Relaxed point defects in CsNbCu2Te4 (Pma2)

Each is one defect in a periodic cell, named by the atoms that it adds and removes. Nearby atoms may have rearranged, and its site needn't be the most stable one. Unless it was free, the lattice is the bulk crystal's, which may come from another functional.

One interstitial H atom (Cs8Cu16HNb8Te32, charge +1), relaxed in r2SCAN+rVV10:
65
Lattice="0 11.8921 0 0 5.9461 -11.8903 -16.024 0 0" pbc="T T T"
Te -14.453 7.434 -10.437
Te -9.543 7.468 -10.39
Te -1.526 10.336 -10.397
Te -6.512 10.352 -10.382
Te -14.49 13.387 -10.4
Te -9.543 13.418 -10.388
Te -6.505 16.304 -10.386
Te -1.517 16.282 -10.401
Cu -15.987 5.921 -8.973
H -0.678 7.41 -8.974
Cu -8.01 5.947 -8.923
Cu -8.019 11.889 -8.93
Cu -0.002 11.867 -8.946
Te -14.508 4.44 -7.479
Te -9.547 4.437 -7.478
Te -6.476 7.458 -7.482
Te -14.515 10.339 -7.488
Te -9.545 10.372 -7.485
Te -6.506 13.411 -7.496
Te -1.53 13.395 -7.514
Cs -4.078 4.418 -7.432
Cs -11.96 7.412 -7.394
Te -1.624 7.48 -7.407
Cs -4.087 10.506 -7.435
Cs -11.983 13.317 -7.411
Cu -8.014 8.921 -5.968
Nb -8.02 11.891 -5.955
Nb -0.017 11.877 -5.975
Cu -0.023 14.849 -5.983
Cu -8.016 14.871 -5.967
Nb -15.991 5.925 -5.914
Nb -8.009 5.945 -5.95
Cu -0.006 8.905 -5.947
Te -1.548 10.358 -4.457
Te -14.517 13.406 -4.467
Te -6.492 4.413 -4.434
Te -1.522 4.432 -4.448
Te -14.501 7.466 -4.424
Te -9.524 7.476 -4.433
Te -6.493 10.367 -4.442
Te -9.532 13.425 -4.442
Cu -8.009 5.943 -2.975
Cu -0.006 5.941 -2.964
Cu -8.012 11.892 -2.981
Cu -0.015 11.88 -3.002
Te -1.537 1.496 -1.551
Te -14.506 10.357 -1.568
Cs -11.977 1.442 -1.497
Te -6.488 1.508 -1.535
Te -14.492 4.412 -1.546
Te -9.55 4.427 -1.545
Te -1.543 7.439 -1.528
Te -6.487 7.453 -1.531
Te -9.548 10.37 -1.547
Cs -4.055 10.419 -1.46
Cs -4.057 4.476 -1.436
Cs -11.982 7.389 -1.45
Cu -16.02 2.945 -0.034
Cu -8.022 2.969 -0.026
Nb -8.025 5.94 -0.009
Nb -0.001 5.92 -0.015
Cu -16.014 8.892 -0.031
Cu -8.019 8.916 -0.024
Nb -8.024 11.885 -0.011
Nb -0.009 11.863 -0.047

One interstitial H atom (Cs8Cu16HNb8Te32, charge -1), loosely relaxed in r2SCAN+rVV10:
65
Lattice="0 11.8921 0 0 5.9461 -11.8903 -16.024 0 0" pbc="T T T"
Nb -8.022 5.95 -11.889
Cu -0.003 14.957 -11.889
Te -9.537 7.482 -10.374
Te -1.442 10.31 -10.403
Te -6.494 10.366 -10.38
Te -9.538 13.422 -10.374
Te -14.518 13.461 -10.366
Te -6.503 16.311 -10.378
Te -1.565 16.424 -10.43
Te -14.4 7.499 -10.198
Cu -8.011 5.949 -8.915
Cu -16.021 5.955 -8.946
Cu -8.008 11.894 -8.915
Cu -0.004 11.895 -8.925
Te -14.523 4.423 -7.466
Te -9.545 4.433 -7.47
Te -6.477 7.456 -7.47
Te -1.541 7.467 -7.482
Te -14.494 10.402 -7.452
Te -9.55 10.384 -7.472
Te -6.479 13.405 -7.471
Te -1.538 13.41 -7.488
Cs -3.962 4.482 -7.437
Cs -3.968 10.435 -7.443
Cs -12.068 13.353 -7.368
Cs -12.024 7.396 -7.342
Cu -8.013 8.924 -5.96
Cu -0.013 8.928 -5.967
Cu -8.014 14.867 -5.954
Cu -0.018 2.975 -5.942
Nb -8.009 5.945 -5.943
Nb -0.019 5.95 -5.95
Nb -8.013 11.894 -5.942
Nb -0.035 11.894 -5.932
Te -6.483 4.421 -4.433
Te -1.543 4.439 -4.43
Te -14.52 7.489 -4.443
Te -9.527 7.474 -4.426
Te -1.567 10.348 -4.445
Te -6.483 10.369 -4.435
Te -14.572 13.416 -4.388
Te -9.536 13.419 -4.426
Cu -8.006 5.943 -2.967
Cu -0.03 5.986 -2.979
Cu -8.009 11.889 -2.969
Cu -0.113 11.886 -2.949
Te -14.444 4.516 -1.584
Te -14.468 10.352 -1.589
Te -6.48 1.505 -1.523
Te -1.703 1.478 -1.513
Te -9.554 4.437 -1.529
Te -6.479 7.455 -1.524
Te -1.528 7.48 -1.491
Te -9.559 10.39 -1.528
Cs -12.092 1.482 -1.396
Cs -3.957 4.471 -1.435
Cs -12.038 7.453 -1.44
Cs -3.992 10.411 -1.413
H -15.078 1.43 -0.988
Cu -15.921 2.96 -0.16
Nb -15.835 0.122 -0.032
Cu -8.015 2.976 -0.021
Nb -8.018 5.947 0
Nb -15.997 5.956 -0.002
Cu -8.019 8.923 -0.021

One interstitial H atom (Cs8Cu16HNb8Te32, atomic moments summing to 0.7 μB), loosely relaxed in r2SCAN+rVV10:
65
Lattice="0 11.8921 0 0 5.9461 -11.8903 -16.024 0 0" pbc="T T T"
Nb -8.016 5.95 -11.887
Nb -8.02 11.893 -11.887
Te -9.529 7.481 -10.371
Te -1.407 10.282 -10.436
Te -6.498 10.364 -10.377
Te -9.533 13.425 -10.369
Te -14.509 13.456 -10.385
Te -6.501 16.31 -10.374
Te -1.539 16.395 -10.424
Te -14.407 7.439 -10.191
Cu -8.01 5.946 -8.912
Cu -0.025 5.941 -8.91
Cu -16.022 11.89 -8.941
Cu -8.007 11.893 -8.913
Te -14.517 4.428 -7.466
Te -9.544 4.434 -7.468
Te -6.481 7.459 -7.473
Te -1.559 7.466 -7.465
Te -14.496 10.402 -7.458
Te -9.545 10.383 -7.473
Te -6.481 13.408 -7.472
Te -1.542 13.409 -7.517
Cs -4.004 4.488 -7.417
Cs -4.008 10.443 -7.437
Cs -12.031 13.348 -7.363
Cs -11.984 7.398 -7.327
Cu -8.013 8.924 -5.96
Cu -0.013 8.93 -5.967
Nb -0.04 11.898 -5.951
Cu -8.013 14.868 -5.954
Cu -0.035 14.869 -5.961
Nb -8.007 5.946 -5.941
Nb -0.019 5.953 -5.946
Nb -8.012 11.894 -5.943
Te -1.573 10.356 -4.459
Te -6.488 4.418 -4.427
Te -1.551 4.431 -4.437
Te -14.522 7.491 -4.439
Te -9.52 7.477 -4.423
Te -6.487 10.367 -4.435
Te -14.582 13.426 -4.401
Te -9.529 13.422 -4.424
Cu -8.008 5.941 -2.965
Cu -0.019 5.957 -2.992
Cu -8.007 11.889 -2.969
Cu -0.113 11.887 -2.966
Te -14.414 4.509 -1.594
Te -14.497 10.393 -1.582
Te -6.48 1.51 -1.527
Te -1.681 1.466 -1.508
Te -9.552 4.436 -1.528
Te -6.487 7.458 -1.526
Te -1.513 7.47 -1.514
Te -9.549 10.387 -1.528
Cs -12.032 1.474 -1.415
Cs -4.01 4.506 -1.439
Cs -11.994 7.454 -1.449
Cs -4.035 10.399 -1.435
H -15.159 1.616 -0.876
Cu -15.851 2.923 -0.125
Nb -15.906 0.092 -0.014
Cu -8.013 2.976 -0.02
Nb -15.975 5.955 -0.027
Cu -8.018 8.923 -0.016
Cu -0.004 8.99 -0.013
